Relaxed structures from a DFT study of Ti on Si's site next to interstitial H in Si3N4 (P63/m)

They can include metastable forms, forms that only their symmetry keeps from distorting, and reference structures, such as a clean host or a free molecule. Many lattices were held, and may come from another functional. Learned potentials proposed many of the starting structures, and made any amorphous part.

A supercell with the defect (1 H, 96 N, 71 Si and 1 Ti atoms, charge +1), relaxed in r2SCAN:
169
Lattice="0 -13.173 0 11.4082 -6.5865 0 -3.8027 6.5865 11.6245" pbc="T T T"
N 8.633 -15.358 0.721
Si 5.508 -14.666 0.718
Si 10.033 -14.333 0.719
Ti 2.375 -14.205 0.69
N 5.167 -12.973 0.721
N 1.384 -11.216 0.723
N 8.984 -11.204 0.721
Si -0.208 -10.503 0.724
Si 7.4 -10.502 0.724
N 0.005 -8.787 0.724
N 7.611 -8.789 0.726
N 4.825 -8.736 0.731
Si 1.593 -8.107 0.728
Si 9.2 -8.114 0.725
Si 6.241 -7.741 0.732
N 1.413 -6.381 0.727
N 9.031 -6.388 0.726
N 5.204 -4.687 0.726
Si 3.623 -4.045 0.722
N 0.941 -2.213 0.721
N 3.918 -2.293 0.869
H 3.84 -2.234 1.937
N 10.399 -17.587 2.181
Si 7.846 -15.861 2.182
N 6.272 -15.118 2.191
N 9.997 -13.382 2.167
Si 5.18 -12.005 2.184
Si 9.811 -11.661 2.173
Si 2.218 -11.582 2.214
N 3.816 -10.95 2.179
N 6.591 -11.008 2.172
Si 4.023 -9.234 2.182
N 2.428 -8.557 2.181
N 10.023 -8.561 2.189
N 6.222 -6.804 2.191
Si 1.374 -5.443 2.186
Si 9.002 -5.442 2.181
Si 6.04 -5.09 2.19
N -0.001 -4.404 2.192
N 2.795 -4.432 2.184
N 7.619 -4.398 2.179
Si 0.182 -2.692 2.202
N 2.397 -13.299 2.317
N 8.638 -15.358 3.633
Si 5.427 -14.672 3.647
Si 10.028 -14.322 3.62
N 5.207 -12.961 3.633
N 8.979 -11.205 3.622
Si -0.22 -10.484 3.642
Si 7.396 -10.503 3.629
N -0.003 -8.772 3.63
N 4.822 -8.751 3.638
N 7.607 -8.79 3.638
Si 1.592 -8.109 3.637
Si 9.194 -8.108 3.642
Si 6.233 -7.747 3.644
N 1.413 -6.384 3.636
N 9.021 -6.384 3.636
N 5.188 -4.618 3.63
Si 3.6 -3.944 3.648
N 1.018 -2.181 3.643
N 3.807 -2.194 3.585
N 1.374 -11.155 3.659
Si 2.398 -1.141 3.698
Si 5.181 -12.01 5.09
Si 2.208 -11.639 5.103
N 3.801 -10.973 5.087
N 6.584 -10.997 5.08
Si 4.013 -9.255 5.088
N 2.427 -8.555 5.088
N -1.411 -6.786 5.064
N 6.2 -6.791 5.089
Si 1.377 -5.434 5.088
Si 8.99 -5.434 5.088
Si -1.595 -5.063 5.074
Si 6.019 -5.07 5.091
N -0.001 -4.392 5.088
N 2.784 -4.411 5.089
N 7.607 -4.394 5.082
Si 0.206 -2.677 5.101
Si 7.823 -2.682 5.08
N -1.374 -1.971 5.092
N 6.236 -1.97 5.087
N 2.387 -0.197 5.13
N -1.022 2.181 5.092
N 8.625 -15.351 6.527
N 5.211 -12.967 6.536
N 8.976 -11.193 6.52
Si -0.213 -10.494 6.544
Si 7.391 -10.493 6.531
N -0.003 -8.777 6.546
N 4.819 -8.758 6.539
N 7.604 -8.778 6.54
Si 1.591 -8.104 6.538
Si 9.197 -8.104 6.543
Si -1.386 -7.739 6.505
Si 6.223 -7.739 6.541
N 1.409 -6.38 6.539
N 9.02 -6.379 6.542
N 5.178 -4.612 6.536
Si 3.594 -3.912 6.543
N 1.02 -2.178 6.549
N 3.801 -2.194 6.521
Si 5.394 -1.516 6.539
N 1.371 -11.196 6.553
Si 2.418 -1.155 6.567
N -1.42 -6.782 7.939
Si 5.184 -12.017 7.989
N 3.801 -10.977 7.993
N 6.58 -10.991 7.983
Si 4.013 -9.261 7.988
N 2.423 -8.557 7.994
N 6.192 -6.786 7.989
Si 1.379 -5.428 7.987
Si -1.597 -5.053 7.969
Si 6.014 -5.065 7.989
N -0.001 -4.389 7.994
N 2.783 -4.412 7.991
N 7.606 -4.391 7.986
Si 0.208 -2.672 7.999
Si 7.813 -2.677 7.976
N -1.374 -1.966 7.994
N 6.229 -1.973 7.984
N 2.399 -0.202 8.007
Si -2.42 1.157 7.992
Si 2.212 1.521 7.998
N -1.019 2.185 8
Si 7.381 -10.476 9.429
N 4.827 -8.765 9.438
N 7.599 -8.766 9.444
Si 1.595 -8.096 9.44
Si -1.394 -7.732 9.372
Si 6.22 -7.732 9.439
N 1.407 -6.376 9.443
N 5.177 -4.62 9.442
N -2.43 -4.55 9.407
Si 3.594 -3.919 9.442
N 1.02 -2.164 9.446
N 3.803 -2.204 9.433
Si -2.213 -1.52 9.443
Si 5.389 -1.521 9.434
Si 2.429 -1.161 9.448
N -2.387 0.206 9.444
N 5.217 0.203 9.439
Si -0.204 2.674 9.447
N -2.787 4.409 9.43
N -0.006 -8.772 9.503
N 1.38 1.973 9.456
N -1.412 -6.684 10.724
Si -1.587 -4.976 10.85
Si 5.2 -12.028 10.895
N 3.817 -10.986 10.896
N 6.596 -10.999 10.891
Si 4.039 -9.277 10.888
N 2.452 -8.555 10.885
N 6.192 -6.795 10.896
Si 1.375 -5.416 10.886
Si 6.008 -5.075 10.893
N 0.014 -4.357 10.901
N 2.788 -4.42 10.899
N 7.602 -4.405 10.882
Si 7.786 -2.693 10.868
Si 0.221 -2.643 10.902
N -1.376 -1.969 10.899
N 6.218 -1.976 10.886
N 2.42 -0.218 10.897
Si -2.429 1.146 10.894
Si 2.237 1.497 10.889
N -1.014 2.167 10.9
